Relaxed surfaces of BaGeO3 (P212121)

Miller indices refer to the conventional cell with roughly a = 4.6 Å, b = 5.8 Å, c = 12.9 Å. A slab's termination, or an adsorbate's site, needn't be the most stable one. Unless it was free, the lattice is the bulk crystal's, which may come from another functional.

A (001) slab with OH added as an adsorbate (8 Ba, 8 Ge, 1 H and 25 O atoms, net moment 1 μB), relaxed in r2SCAN with the first 20 atoms held:
42
Lattice="4.6237 5.7361 0 -4.6237 5.7361 0 0 0 26.7611" pbc="T T F"
O -1.21 5.241 6.785
O 3.414 5.241 6.785
Ba -3.598 6.746 7.2
Ba 1.026 6.746 7.2
O -1.22 2.307 7.722
O -1.22 8.043 7.722
Ge -1.506 3.997 7.913
Ge 3.118 3.997 7.913
O 1.325 4.037 8.266
O 1.325 9.773 8.266
O -0.99 4.438 9.605
O -0.99 10.174 9.605
Ge 0.784 4.597 9.888
O -3.556 6.308 9.947
O 1.068 6.308 9.947
Ge 0.784 10.333 9.888
Ba -1.308 1.804 10.676
Ba -1.308 7.541 10.676
O 1.137 3.546 11.204
O 1.137 9.282 11.204
O -1.203 6.493 13.07
O 3.582 6.516 13.136
Ba -3.35 4.809 13.503
Ba 1.272 4.672 13.625
O -1.059 9.249 14.296
O -1.147 3.53 14.369
Ge -0.804 7.538 14.377
Ge -0.776 1.836 14.476
O 0.954 7.286 14.663
O 0.985 1.861 14.861
O -1.319 7.012 16.021
O -3.51 5.186 16.138
O 3.244 6.954 16.062
Ge 1.445 6.897 16.372
Ge -3.057 6.829 16.45
O 1.164 5.203 16.596
Ba -0.979 9.781 16.988
Ba -1.238 4.044 17.083
O 1.122 2.47 17.513
O 1.13 8.171 17.471
O -2.573 6.219 18.308
H -2.104 6.889 18.816

A (001) slab with OH added as an adsorbate (8 Ba, 8 Ge, 1 H and 25 O atoms, net moment 1 μB), relaxed in r2SCAN with the first 20 atoms held:
42
Lattice="4.6237 5.7361 0 -4.6237 5.7361 0 0 0 26.7611" pbc="T T F"
O -1.21 5.241 6.785
O 3.414 5.241 6.785
Ba -3.598 6.746 7.2
Ba 1.026 6.746 7.2
O -1.22 2.307 7.722
O -1.22 8.043 7.722
Ge -1.506 3.997 7.913
Ge 3.118 3.997 7.913
O 1.325 4.037 8.266
O 1.325 9.773 8.266
O -0.99 4.438 9.605
O -0.99 10.174 9.605
Ge 0.784 4.597 9.888
O -3.556 6.308 9.947
O 1.068 6.308 9.947
Ge 0.784 10.333 9.888
Ba -1.308 1.804 10.676
Ba -1.308 7.541 10.676
O 1.137 3.546 11.204
O 1.137 9.282 11.204
O 3.498 6.435 13.067
O -1.177 6.453 13.068
Ba -3.334 4.736 13.538
Ba 1.309 4.607 13.634
O -1.152 3.463 14.346
O -1.005 9.199 14.32
Ge -0.844 1.761 14.391
Ge -0.759 7.487 14.379
O 0.956 1.707 14.664
O 0.992 7.205 14.662
O 3.295 6.865 16.001
O -1.345 6.974 16.008
O -3.419 5.203 16.342
Ge -3.124 6.937 16.301
Ge 1.505 6.793 16.362
O 1.213 5.11 16.591
Ba -1.117 3.87 17.196
Ba -0.94 9.624 17.2
O 1.205 8.07 17.45
O 1.146 2.222 17.613
O -3.359 5.153 18.582
H -3.445 6.13 18.61

A (001) slab with OH added as an adsorbate (8 Ba, 8 Ge, 1 H and 25 O atoms, net moment 1 μB), relaxed in r2SCAN with the first 20 atoms held:
42
Lattice="4.6237 5.7361 0 -4.6237 5.7361 0 0 0 26.7611" pbc="T T F"
O -1.21 5.241 6.785
O 3.414 5.241 6.785
Ba -3.598 6.746 7.2
Ba 1.026 6.746 7.2
O -1.22 2.307 7.722
O -1.22 8.043 7.722
Ge -1.506 3.997 7.913
Ge 3.118 3.997 7.913
O 1.325 4.037 8.266
O 1.325 9.773 8.266
O -0.99 4.438 9.605
O -0.99 10.174 9.605
Ge 0.784 4.597 9.888
O -3.556 6.308 9.947
O 1.068 6.308 9.947
Ge 0.784 10.333 9.888
Ba -1.308 1.804 10.676
Ba -1.308 7.541 10.676
O 1.137 3.546 11.204
O 1.137 9.282 11.204
O -1.11 6.412 13.043
O 3.398 6.475 13.089
Ba -3.345 4.637 13.619
Ba 1.305 4.705 13.565
O -1.043 3.504 14.313
O -1.124 9.159 14.336
Ge -0.803 1.79 14.387
Ge -0.835 7.454 14.382
O 0.95 1.501 14.649
O 0.943 7.376 14.739
O -1.399 6.809 15.957
O 3.289 7.054 16.04
Ge 1.54 6.828 16.35
Ge -3.195 6.808 16.358
O 1.314 5.133 16.468
O -3.485 5.121 16.587
Ba -0.949 4.069 17.123
Ba -1.081 9.408 17.186
O 1.151 2.367 17.432
O 1.205 7.962 17.621
O -0.473 6.863 18.612
H 0.192 6.971 19.304

A (001) slab (8 Ba, 8 Ge and 24 O atoms), relaxed in HSE06+D4 with the first 20 atoms held:
40
Lattice="4.6237 5.7361 0 -4.6237 5.7361 0 0 0 26.7611" pbc="T T F"
O -1.21 5.241 6.785
O 3.414 5.241 6.785
Ba -3.598 6.746 7.2
Ba 1.026 6.746 7.2
O -1.22 2.307 7.722
O -1.22 8.043 7.722
Ge -1.506 3.997 7.913
Ge 3.118 3.997 7.913
O 1.325 4.037 8.266
O 1.325 9.773 8.266
O -0.99 4.438 9.605
O -0.99 10.174 9.605
Ge 0.784 4.597 9.888
O -3.556 6.308 9.947
O 1.068 6.308 9.947
Ge 0.784 10.333 9.888
Ba -1.308 1.804 10.676
Ba -1.308 7.541 10.676
O 1.137 3.546 11.204
O 1.137 9.282 11.204
O -1.149 6.413 13.018
O 3.475 6.413 13.018
Ba -3.296 4.665 13.547
Ba 1.328 4.665 13.547
Ge -0.781 1.724 14.326
O -1.056 3.433 14.267
Ge -0.781 7.461 14.326
O -1.056 9.169 14.267
O 0.985 1.549 14.604
O 0.985 7.285 14.604
O -1.329 6.909 15.94
O 3.295 6.909 15.94
Ge -3.115 6.855 16.289
Ge 1.509 6.855 16.289
O -3.396 5.169 16.48
O 1.228 5.169 16.48
Ba -1.009 3.865 16.991
Ba -1.009 9.601 16.991
O 1.204 2.364 17.406
O 1.204 8.101 17.406

A (001) slab with OH added as an adsorbate (8 Ba, 8 Ge, 1 H and 25 O atoms, net moment 1 μB), relaxed in HSE06+D4 with the first 20 atoms held:
42
Lattice="4.6237 5.7361 0 -4.6237 5.7361 0 0 0 26.7611" pbc="T T F"
O -1.21 5.241 6.785
O 3.414 5.241 6.785
Ba -3.598 6.746 7.2
Ba 1.026 6.746 7.2
O -1.22 2.307 7.722
O -1.22 8.043 7.722
Ge -1.506 3.997 7.913
Ge 3.118 3.997 7.913
O 1.325 4.037 8.266
O 1.325 9.773 8.266
O -0.99 4.438 9.605
O -0.99 10.174 9.605
Ge 0.784 4.597 9.888
O -3.556 6.308 9.947
O 1.068 6.308 9.947
Ge 0.784 10.333 9.888
Ba -1.308 1.804 10.676
Ba -1.308 7.541 10.676
O 1.137 3.546 11.204
O 1.137 9.282 11.204
O 3.506 6.437 13.026
O -1.191 6.462 13.033
Ba -3.308 4.737 13.502
Ba 1.342 4.596 13.597
Ge -0.829 1.76 14.344
O -1.139 3.457 14.307
Ge -0.747 7.488 14.334
O -0.978 9.198 14.271
O 0.962 1.707 14.619
O 0.993 7.179 14.61
O 3.3 6.855 15.94
O -1.34 7.001 15.959
Ge -3.112 6.93 16.245
O -3.387 5.202 16.294
Ge 1.519 6.786 16.304
O 1.225 5.109 16.543
Ba -1.098 3.859 17.127
Ba -0.901 9.629 17.121
O 1.222 8.072 17.375
O 1.13 2.199 17.559
O -3.365 5.194 18.527
H -3.451 6.172 18.53

A (001) slab with OH added as an adsorbate (8 Ba, 8 Ge, 1 H and 25 O atoms, net moment 1 μB), relaxed in HSE06+D4 with the first 20 atoms held:
42
Lattice="4.6237 5.7361 0 -4.6237 5.7361 0 0 0 26.7611" pbc="T T F"
O -1.21 5.241 6.785
O 3.414 5.241 6.785
Ba -3.598 6.746 7.2
Ba 1.026 6.746 7.2
O -1.22 2.307 7.722
O -1.22 8.043 7.722
Ge -1.506 3.997 7.913
Ge 3.118 3.997 7.913
O 1.325 4.037 8.266
O 1.325 9.773 8.266
O -0.99 4.438 9.605
O -0.99 10.174 9.605
Ge 0.784 4.597 9.888
O -3.556 6.308 9.947
O 1.068 6.308 9.947
Ge 0.784 10.333 9.888
Ba -1.308 1.804 10.676
Ba -1.308 7.541 10.676
O 1.137 3.546 11.204
O 1.137 9.282 11.204
O -1.222 6.499 13.033
O 3.616 6.523 13.097
Ba -3.331 4.813 13.455
Ba 1.298 4.648 13.594
O -1.134 3.527 14.328
Ge -0.792 7.53 14.333
O -1.037 9.238 14.251
Ge -0.751 1.84 14.433
O 0.956 7.249 14.605
O 0.999 1.883 14.832
O 3.254 6.949 16.001
O -1.31 7.017 15.974
O -3.503 5.196 16.052
Ge 1.463 6.892 16.31
Ge -3.04 6.827 16.401
O 1.183 5.206 16.555
Ba -0.946 9.789 16.905
Ba -1.244 4.062 17.012
O 1.15 8.187 17.378
O 1.128 2.476 17.467
O -2.593 6.196 18.219
H -2.161 6.854 18.767
